Relaxed structures: Rb2SbF5

Films of Rb2SbF5 with (001) faces were cut to different thicknesses. Each has the bulk's composition, and bare surfaces. The in-plane lattice was held at the bulk's, and all atoms relaxed.

Rb2SbF5 (Cmcm), relaxed in PBEsol:
{"group": "Cmcm", "cell": {"a": 6.431, "b": 13.87, "c": 6.775}, "sites": [["F", "4c", 0, 0.2668, 0.75], ["F", "16h", 0.2317, 0.3826, 0.5382], ["Rb", "4c", 0, 0.0603, 0.75], ["Rb", "4c", 0, 0.256, 0.25], ["Sb", "4c", 0, 0.4091, 0.75]]}

The (001) surface of Rb2SbF5 (Cmcm), 6.8 Å film, relaxed in r2SCAN:
16
Lattice="6.4009 0 0 -3.2004 6.8351 0 0 0 19.258" pbc="T T F"
F 1.647 1.392 6.819
F 4.754 1.392 6.819
Rb 3.2 6.035 7.643
F 3.2 3.103 8.048
Sb 3.2 1.131 8.133
Rb 0 3.258 8.169
F 1.743 1.597 9.617
F 4.658 1.597 9.617
F -1.457 5.238 9.641
F 1.457 5.238 9.641
Rb 3.2 3.577 11.089
Sb 0 5.704 11.125
F 0 3.732 11.21
Rb 0 0.8 11.615
F -1.553 5.443 12.439
F 1.553 5.443 12.439

The (001) surface of Rb2SbF5 (Cmcm), 6.8 Å film, relaxed in PBEsol:
16
Lattice="6.4308 0 0 -3.2154 6.9351 0 0 0 19.258" pbc="T T F"
F 1.633 1.171 6.971
F 4.797 1.171 6.971
Rb 3.215 5.922 7.503
F 3.215 3.064 7.989
Rb 0 3.127 8.197
Sb 3.215 1.108 8.318
F -1.44 5.225 9.463
F 1.44 5.225 9.463
F 1.775 1.71 9.795
F 4.656 1.71 9.795
Sb 0 5.827 10.94
Rb 3.215 3.809 11.061
F 0 3.871 11.269
Rb 0 1.013 11.755
F -1.582 5.764 12.287
F 1.582 5.764 12.287

The (001) surface of Rb2SbF5 (Cmcm), 6.8 Å film, relaxed in HSE06:
16
Lattice="6.4911 0 0 -3.2455 7.2495 0 0 0 19.258" pbc="T T F"
F 1.669 1.268 7.004
F 4.822 1.268 7.004
Rb 3.246 6.276 7.52
F 3.246 3.141 8.008
Rb 0 3.27 8.187
Sb 3.246 1.21 8.342
F -1.436 5.433 9.458
F 1.436 5.433 9.458
F 1.809 1.816 9.8
F 4.682 1.816 9.8
Sb 0 6.04 10.916
Rb 3.246 3.979 11.071
F 0 4.109 11.25
Rb 0 0.974 11.737
F -1.577 5.982 12.254
F 1.577 5.982 12.254

The (001) surface of Rb2SbF5 (Cmcm), 10.2 Å film, relaxed in r2SCAN:
24
Lattice="6.4009 0 0 -3.2004 6.8351 0 0 0 22.6456" pbc="T T F"
F 1.617 1.519 6.74
F 4.784 1.519 6.74
Rb 3.2 6.139 7.761
Sb 3.2 1.215 7.996
F 3.2 3.191 7.969
Rb 0 3.376 8.199
F 1.765 1.622 9.486
F 4.636 1.622 9.486
F -1.49 5.3 9.881
F 1.49 5.3 9.881
Rb 0 0.666 11.323
Rb 3.2 3.356 11.323
F 0 3.72 11.323
Sb 0 5.684 11.323
F -1.49 5.3 12.765
F 1.49 5.3 12.765
F 1.765 1.622 13.16
F 4.636 1.622 13.16
Rb 0 3.376 14.447
Sb 3.2 1.215 14.65
F 3.2 3.191 14.676
Rb 3.2 6.139 14.884
F 1.617 1.519 15.906
F 4.784 1.519 15.906

The (001) surface of Rb2SbF5 (Cmcm), 10.2 Å film, relaxed in PBEsol:
24
Lattice="6.4308 0 0 -3.2154 6.9351 0 0 0 22.6456" pbc="T T F"
F 1.593 1.37 6.854
F 4.838 1.37 6.854
Rb 3.215 6.13 7.707
F 3.215 3.209 7.879
Sb 3.215 1.236 8.135
Rb 0 3.347 8.225
F 1.79 1.779 9.599
F 4.641 1.779 9.599
F -1.497 5.452 9.856
F 1.497 5.452 9.856
Rb 0 0.713 11.323
Rb 3.215 3.534 11.323
F 0 3.839 11.323
Sb 0 5.805 11.323
F -1.497 5.452 12.79
F 1.497 5.452 12.79
F 1.79 1.779 13.046
F 4.641 1.779 13.046
Rb 0 3.347 14.421
Sb 3.215 1.236 14.511
F 3.215 3.209 14.766
Rb 3.215 6.13 14.939
F 1.593 1.37 15.792
F 4.838 1.37 15.792

The (001) surface of Rb2SbF5 (Cmcm), 10.2 Å film, relaxed in HSE06:
24
Lattice="6.4911 0 0 -3.2455 7.2495 0 0 0 22.6456" pbc="T T F"
F 1.638 1.433 6.851
F 4.853 1.433 6.851
Rb 3.246 6.442 7.707
F 3.246 3.271 7.847
Sb 3.246 1.324 8.134
Rb 0 3.469 8.172
F 1.817 1.893 9.571
F 4.674 1.893 9.571
F -1.488 5.665 9.864
F 1.488 5.665 9.864
Rb 0 0.826 11.323
Rb 3.246 3.706 11.323
F 0 4.067 11.323
Sb 0 6.013 11.323
F -1.488 5.665 12.781
F 1.488 5.665 12.781
F 1.817 1.893 13.075
F 4.674 1.893 13.075
Sb 3.246 1.324 14.512
Rb 0 3.469 14.473
F 3.246 3.271 14.799
Rb 3.246 6.442 14.939
F 1.638 1.433 15.794
F 4.853 1.433 15.794

The (001) surface of Rb2SbF5 (Cmcm), 13.6 Å film, relaxed in r2SCAN:
32
Lattice="6.4009 0 0 -3.2004 6.8351 0 0 0 26.0333" pbc="T T F"
F 1.62 1.423 6.737
F 4.781 1.423 6.737
Rb 3.2 6.049 7.732
F 3.2 3.112 7.944
Sb 3.2 1.14 8.004
Rb 0 3.293 8.151
F 1.766 1.573 9.492
F 4.634 1.573 9.492
F -1.495 5.222 9.812
F 1.495 5.222 9.812
F 0 3.651 11.238
Sb 0 5.616 11.238
Rb 3.2 3.294 11.335
Rb 0 0.724 11.372
F -1.48 5.239 12.669
F 1.48 5.239 12.669
F 1.72 1.596 13.365
F 4.681 1.596 13.365
Rb 0 3.541 14.698
Rb 3.2 6.111 14.661
Sb 3.2 1.219 14.795
F 3.2 3.184 14.795
F 1.706 1.613 16.221
F 4.695 1.613 16.221
F -1.434 5.262 16.541
F 1.434 5.262 16.541
Rb 3.2 3.542 17.882
Sb 0 5.695 18.03
F 0 3.723 18.089
Rb 0 0.786 18.301
F -1.58 5.412 19.296
F 1.58 5.412 19.296

The (001) surface of Rb2SbF5 (Cmcm), 13.6 Å film, relaxed in PBEsol:
32
Lattice="6.4308 0 0 -3.2154 6.9351 0 0 0 26.0333" pbc="T T F"
F 1.6 1.051 6.896
F 4.831 1.051 6.896
Rb 3.215 5.81 7.647
F 3.215 2.939 7.829
Sb 3.215 0.99 8.196
Rb 0 3.066 8.152
F 1.798 1.606 9.649
F 4.633 1.606 9.649
F -1.477 5.121 9.696
F 1.477 5.121 9.696
Sb 0 5.603 11.124
F 0 3.637 11.303
Rb 0 0.747 11.443
Rb 3.215 3.335 11.417
F -1.511 5.362 12.58
F 1.511 5.362 12.58
F 1.705 1.574 13.453
F 4.726 1.574 13.453
Rb 0 3.6 14.616
Rb 3.215 6.188 14.59
F 3.215 3.298 14.73
Sb 3.215 1.332 14.91
F 1.738 1.814 16.337
F 4.692 1.814 16.337
F -1.417 5.329 16.384
F 1.417 5.329 16.384
Sb 0 5.945 17.838
Rb 3.215 3.87 17.881
F 0 3.996 18.204
Rb 0 1.125 18.387
F -1.615 5.884 19.138
F 1.615 5.884 19.138

The (001) surface of Rb2SbF5 (Cmcm), 16.9 Å film, relaxed in r2SCAN:
40
Lattice="6.4009 0 0 -3.2004 6.8351 0 0 0 29.4209" pbc="T T F"
F 1.618 1.48 6.725
F 4.782 1.48 6.725
Rb 3.2 6.106 7.727
F 3.2 3.164 7.938
Sb 3.2 1.19 7.989
Rb 0 3.346 8.152
F 1.767 1.616 9.478
F 4.634 1.616 9.478
F -1.498 5.279 9.819
F 1.498 5.279 9.819
F 0 3.695 11.228
Sb 0 5.658 11.248
Rb 0 0.739 11.35
Rb 3.2 3.34 11.313
F -1.476 5.271 12.685
F 1.476 5.271 12.685
F 1.715 1.641 13.298
F 4.685 1.641 13.298
Sb 3.2 1.251 14.71
F 3.2 3.218 14.71
Rb 0 3.575 14.71
Rb 3.2 6.054 14.71
F 1.715 1.641 16.123
F 4.685 1.641 16.123
F -1.476 5.271 16.736
F 1.476 5.271 16.736
Rb 0 0.739 18.071
Rb 3.2 3.34 18.108
F 0 3.695 18.192
Sb 0 5.658 18.173
F -1.498 5.279 19.602
F 1.498 5.279 19.602
F 1.767 1.616 19.943
F 4.634 1.616 19.943
Rb 0 3.346 21.269
Sb 3.2 1.19 21.432
F 3.2 3.164 21.483
Rb 3.2 6.106 21.694
F 1.618 1.48 22.696
F 4.782 1.48 22.696

The (001) surface of Rb2SbF5 (Cmcm), 16.9 Å film, relaxed in PBEsol:
40
Lattice="6.4308 0 0 -3.2154 6.9351 0 0 0 29.4209" pbc="T T F"
F 1.597 1.243 6.884
F 4.834 1.243 6.884
Rb 3.215 6.002 7.67
F 3.215 3.114 7.849
Sb 3.215 1.156 8.177
Rb 0 3.245 8.183
F 1.797 1.748 9.635
F 4.634 1.748 9.635
F -1.492 5.33 9.758
F 1.492 5.33 9.758
Sb 0 5.757 11.196
F 0 3.792 11.294
Rb 0 0.822 11.408
Rb 3.215 3.493 11.378
F -1.495 5.477 12.668
F 1.495 5.477 12.668
F 1.722 1.765 13.293
F 4.709 1.765 13.293
Sb 3.215 1.383 14.71
F 3.215 3.367 14.71
Rb 0 3.682 14.71
Rb 3.215 6.163 14.71
F 1.722 1.765 16.127
F 4.709 1.765 16.127
F -1.495 5.477 16.753
F 1.495 5.477 16.753
Rb 0 0.822 18.013
Rb 3.215 3.493 18.042
F 0 3.792 18.127
Sb 0 5.757 18.225
F -1.492 5.33 19.663
F 1.492 5.33 19.663
F 1.797 1.748 19.786
F 4.634 1.748 19.786
Sb 3.215 1.156 21.244
Rb 0 3.245 21.238
F 3.215 3.114 21.572
Rb 3.215 6.002 21.751
F 1.597 1.243 22.537
F 4.834 1.243 22.537

The (001) surface of Rb2SbF5 (Cmcm), 16.9 Å film, relaxed in HSE06:
40
Lattice="6.4911 0 0 -3.2455 7.2495 0 0 0 29.4209" pbc="T T F"
F 1.643 1.252 6.871
F 4.848 1.252 6.871
Rb 3.246 6.273 7.64
F 3.246 3.143 7.772
Rb 0 3.333 8.076
Sb 3.246 1.22 8.171
F 1.824 1.865 9.588
F 4.667 1.865 9.588
F -1.463 5.48 9.7
F 1.463 5.48 9.7
Sb 0 5.962 11.126
Rb 3.246 3.687 11.325
F 0 4.022 11.307
Rb 0 0.996 11.43
F -1.495 5.739 12.597
F 1.495 5.739 12.597
F 1.771 1.937 13.299
F 4.72 1.937 13.299
Sb 3.246 1.542 14.71
F 3.246 3.513 14.71
Rb 0 3.861 14.71
Rb 3.246 6.304 14.71
F 1.771 1.937 16.121
F 4.72 1.937 16.121
F -1.495 5.739 16.824
F 1.495 5.739 16.824
Rb 0 0.996 17.991
Rb 3.246 3.687 18.096
F 0 4.022 18.114
Sb 0 5.962 18.295
F -1.463 5.48 19.721
F 1.463 5.48 19.721
F 1.824 1.865 19.833
F 4.667 1.865 19.833
Sb 3.246 1.22 21.25
Rb 0 3.333 21.345
F 3.246 3.143 21.649
Rb 3.246 6.273 21.781
F 1.643 1.252 22.55
F 4.848 1.252 22.55
